Relaxed point defects in Ca2ZrO4 (Pbam)

Each is one defect in a periodic cell, named by the atoms that it adds and removes. Nearby atoms may have rearranged, and its site needn't be the most stable one. Unless it was free, the lattice is the bulk crystal's, which may come from another functional.

Y in place of one Ca atom (Ca23O48YZr12, charge -1), loosely relaxed in r2SCAN:
84
Lattice="5.7163 -9.8525 0 5.7163 9.8525 0 5.7163 0 9.8665" pbc="T T T"
Ca 5.357 -3.185 0.025
Ca 2.481 -1.804 0.004
O 4.403 -0.416 0.004
O 1.299 0.476 0.008
Ca 3.281 1.778 0.005
Ca 6.108 3.211 0.012
O 4.156 4.504 0.007
Ca 5.339 6.665 0.012
Y 6.082 -6.616 0.056
O 7.788 -6.849 1.601
O 3.634 -3.009 1.64
O 9.336 -2.99 1.629
O 6.525 -1.911 1.64
Zr 5.726 0.004 1.643
Zr 11.431 -0.002 1.648
O 4.955 1.923 1.639
O 10.666 1.957 1.595
O 7.831 3.007 1.632
Zr 8.799 4.862 1.648
O 6.491 7.952 1.633
Zr 8.406 -4.846 1.658
Ca 6.082 -6.607 3.282
O 9.867 -5.369 3.263
Ca 5.357 -3.207 3.26
Ca 11.054 -3.188 3.268
Ca 8.194 -1.784 3.309
O 4.409 -0.412 3.281
O 10.117 -0.399 3.276
O 7.031 0.439 3.29
O 12.746 0.428 3.275
Ca 3.246 1.808 3.272
Ca 8.969 1.814 3.307
Ca 6.114 3.193 3.262
O 7.278 5.369 3.281
Ca 8.196 8.057 3.279
O 7.316 -4.375 3.428
O 9.848 4.385 3.469
O 7.794 -6.842 4.922
Zr 8.643 -4.937 4.933
O 9.414 -2.993 4.944
O 6.509 -1.886 4.943
O 12.229 -1.913 4.926
Zr 5.719 0.018 4.925
Zr 11.437 0.005 4.927
O 4.923 1.935 4.927
O 10.64 1.903 4.94
Zr 8.501 4.959 4.93
O 9.366 6.858 4.931
O 7.746 3.005 4.953
O 7.254 -4.488 6.536
Ca 11.812 3.164 6.55
Ca 8.96 -8.053 6.575
O 9.907 -5.352 6.588
Ca 11.06 -3.157 6.597
Ca 8.203 -1.774 6.575
Ca 13.916 -1.763 6.573
O 4.402 -0.391 6.587
O 10.124 -0.416 6.579
O 7.028 0.442 6.584
O 12.745 0.437 6.57
Ca 8.952 1.789 6.579
Ca 6.096 3.173 6.576
O 9.898 4.494 6.559
O 7.246 5.349 6.616
Ca 11.058 6.691 6.55
Zr 8.507 -4.894 8.206
O 9.369 -2.997 8.226
O 6.512 -1.904 8.225
O 12.234 -1.893 8.216
Zr 5.723 0 8.22
Zr 11.432 0.008 8.222
O 10.64 1.93 8.219
O 13.465 3.007 8.2
Zr 8.654 4.917 8.21
O 9.397 6.856 8.21
O 10.673 -7.905 8.266
O 7.746 3.008 8.278
O 9.89 -5.474 9.667
O 12.973 -4.471 9.704
Ca 13.914 -1.756 9.846
Ca 14.646 1.776 9.839
O 15.838 -0.413 9.858
O 12.747 0.427 9.859
O 13.01 5.368 9.862

Y in place of one Ca atom (Ca63O128YZr32, charge +1), relaxed in r2SCAN:
224
Lattice="11.4325 -9.8525 0 11.4325 9.8525 0 0 -9.8525 13.1554" pbc="T T T"
Y 11.822 -6.715 0
O 9.947 -5.39 0
O 15.583 -5.359 0
O 12.917 -4.589 0
O 7.293 -4.501 0
Ca 5.344 -3.156 0
Ca 11.055 -3.133 0
Ca 16.769 -3.147 0
Ca 2.493 -1.778 0
Ca 8.198 -1.777 0
Ca 19.623 -1.782 -0.001
Ca 13.915 -1.734 0
O 4.404 -0.423 0
O 10.129 -0.439 0
O 15.841 -0.428 0
O 21.549 -0.417 0
O 7.027 0.432 -0.001
O 12.746 0.436 -0.001
O 18.457 0.421 -0.001
O 1.285 0.5 -0.001
Ca 20.348 1.749 0
Ca 3.28 1.75 0
Ca 8.956 1.776 0
Ca 14.675 1.781 0
Ca 6.102 3.159 0
Ca 11.815 3.152 0
Ca 17.529 3.156 0
O 9.885 4.499 0
O 15.609 4.5 0
O 7.264 5.362 0
O 12.987 5.365 0
Ca 11.053 6.693 0
O 10.674 -7.887 1.596
O 13.445 -6.851 1.604
O 7.793 -6.848 1.639
O 3.655 -3.006 1.643
O 9.377 -3.019 1.641
O 15.065 -3.018 1.632
O 0.798 -1.897 1.634
O 6.513 -1.917 1.643
O 12.236 -1.918 1.641
O 17.937 -1.919 1.646
Zr 5.725 -0.001 1.648
Zr 11.435 0.002 1.645
Zr 17.149 0.001 1.647
O 4.918 1.919 1.646
O 10.64 1.915 1.644
O 16.361 1.919 1.643
O 7.781 3.013 1.643
O 13.501 3.014 1.644
Zr 8.575 4.929 1.645
Zr 14.296 4.927 1.644
O 9.374 6.848 1.645
Zr 11.428 -9.863 1.652
Zr 8.576 -4.926 1.659
Zr 14.299 -4.92 1.66
O 10.115 -10.251 3.273
O 12.736 -9.409 3.282
Ca 8.957 -8.063 3.291
Ca 14.674 -8.082 3.293
Ca 6.099 -6.706 3.289
Ca 11.815 -6.696 3.329
Ca 17.534 -6.704 3.291
O 4.175 -5.355 3.289
O 9.889 -5.367 3.29
O 15.587 -5.373 3.272
O 7.275 -4.498 3.278
O 12.978 -4.508 3.288
O 18.694 -4.494 3.288
Ca 5.339 -3.152 3.291
Ca 11.056 -3.15 3.29
Ca 16.772 -3.146 3.289
Ca 2.483 -1.775 3.291
Ca 8.198 -1.775 3.29
Ca 13.91 -1.767 3.293
Ca 19.627 -1.768 3.288
O 4.405 -0.427 3.288
O 10.126 -0.435 3.287
O 15.841 -0.435 3.286
O 7.026 0.434 3.288
O 12.745 0.43 3.289
O 18.462 0.437 3.286
Ca 8.957 1.777 3.289
Ca 14.673 1.776 3.287
Ca 11.815 3.152 3.286
O 9.886 4.498 3.288
O 12.985 5.365 3.286
Ca 11.054 6.694 3.289
O 12.224 -11.763 4.925
Zr 11.433 -9.849 4.94
O 4.924 -7.936 4.931
O 10.639 -7.932 4.936
O 16.353 -7.936 4.933
O 7.785 -6.842 4.931
O 13.501 -6.845 4.937
Zr 2.863 -4.926 4.926
Zr 8.579 -4.925 4.943
Zr 14.29 -4.926 4.947
Zr 20.007 -4.923 4.929
O 3.652 -3.009 4.934
O 9.371 -3.011 4.932
O 15.086 -3.015 4.926
O 20.804 -3.005 4.928
O 6.512 -1.916 4.932
O 12.23 -1.917 4.935
O 17.944 -1.915 4.93
Zr 5.716 0 4.936
Zr 11.433 -0.001 4.929
Zr 17.152 0.002 4.933
O 10.64 1.915 4.931
O 7.783 3.014 4.934
O 13.5 3.012 4.93
Ca 11.053 -13.001 6.575
Ca 8.194 -11.627 6.577
Ca 13.911 -11.628 6.576
O 10.125 -10.284 6.575
O 15.84 -10.286 6.58
O 7.027 -9.42 6.577
O 12.741 -9.419 6.574
Ca 8.955 -8.078 6.58
Ca 14.674 -8.08 6.582
Ca 6.099 -6.702 6.576
Ca 11.815 -6.702 6.591
Ca 17.531 -6.702 6.579
O 4.169 -5.356 6.579
O 9.887 -5.355 6.579
O 15.602 -5.357 6.576
O 21.32 -5.355 6.576
O 1.551 -4.494 6.577
O 7.267 -4.492 6.576
O 12.983 -4.494 6.578
O 18.7 -4.492 6.58
Ca 5.337 -3.148 6.579
Ca 11.053 -3.148 6.58
Ca 16.77 -3.148 6.576
Ca 8.194 -1.774 6.578
Ca 13.912 -1.775 6.578
O 10.125 -0.432 6.581
O 15.84 -0.433 6.575
O 7.027 0.433 6.577
O 12.741 0.433 6.581
Ca 8.955 1.775 6.575
Ca 14.674 1.773 6.574
Ca 11.815 3.151 6.565
O 9.372 -12.864 8.223
O 6.512 -11.768 8.223
O 12.23 -11.769 8.22
Zr 5.716 -9.853 8.219
Zr 11.433 -9.853 8.226
Zr 17.152 -9.851 8.222
O 4.921 -7.936 8.222
O 10.64 -7.938 8.224
O 16.357 -7.936 8.224
O 2.068 -6.845 8.218
O 7.783 -6.839 8.221
O 13.5 -6.84 8.225
O 19.218 -6.842 8.224
Zr 2.857 -4.926 8.208
Zr 8.574 -4.923 8.226
Zr 14.296 -4.926 8.229
Zr 20.011 -4.925 8.212
O 3.653 -3.015 8.229
O 9.371 -3.005 8.227
O 15.085 -3.009 8.221
O 6.512 -1.915 8.225
O 12.224 -1.91 8.229
Zr 11.433 0.004 8.214
O 10.639 1.92 8.219
Ca 11.815 -16.549 9.826
O 9.889 -15.219 9.865
O 12.977 -14.361 9.867
Ca 11.056 -13.002 9.865
Ca 8.198 -11.627 9.865
Ca 13.91 -11.62 9.862
O 4.405 -10.28 9.867
O 10.126 -10.288 9.868
O 15.841 -10.288 9.869
O 7.027 -9.419 9.866
O 12.745 -9.423 9.865
O 18.463 -9.415 9.868
Ca 3.241 -8.081 9.862
Ca 8.957 -8.076 9.866
Ca 14.673 -8.077 9.868
Ca 20.39 -8.064 9.864
Ca 6.101 -6.704 9.864
Ca 11.815 -6.7 9.869
Ca 17.532 -6.706 9.866
O 4.154 -5.372 9.883
O 9.886 -5.355 9.867
O 15.608 -5.355 9.867
O 7.261 -4.494 9.867
O 12.986 -4.488 9.869
O 18.707 -4.498 9.877
Ca 11.054 -3.158 9.866
Ca 16.771 -3.151 9.864
Ca 5.339 -3.146 9.866
Ca 8.195 -1.768 9.867
Ca 13.916 -1.775 9.864
O 10.115 -0.399 9.882
O 12.736 0.444 9.873
Zr 8.577 -14.778 11.496
Zr 14.299 -14.773 11.496
O 9.377 -12.871 11.514
O 15.065 -12.87 11.523
O 6.513 -11.77 11.511
O 12.236 -11.771 11.514
O 17.937 -11.772 11.509
Zr 5.725 -9.854 11.507
Zr 11.435 -9.85 11.51
Zr 17.149 -9.851 11.507
O 4.917 -7.934 11.509
O 10.64 -7.937 11.511
O 16.361 -7.934 11.512
O 7.781 -6.839 11.511
O 13.501 -6.839 11.511
O 19.226 -6.848 11.516
Zr 8.575 -4.924 11.51
Zr 14.296 -4.925 11.511
O 9.374 -3.005 11.51
O 15.088 -3.006 11.511
O 12.23 -1.898 11.521
Zr 11.428 -0.011 11.502
O 10.674 -17.739 11.56
O 13.444 -16.702 11.552
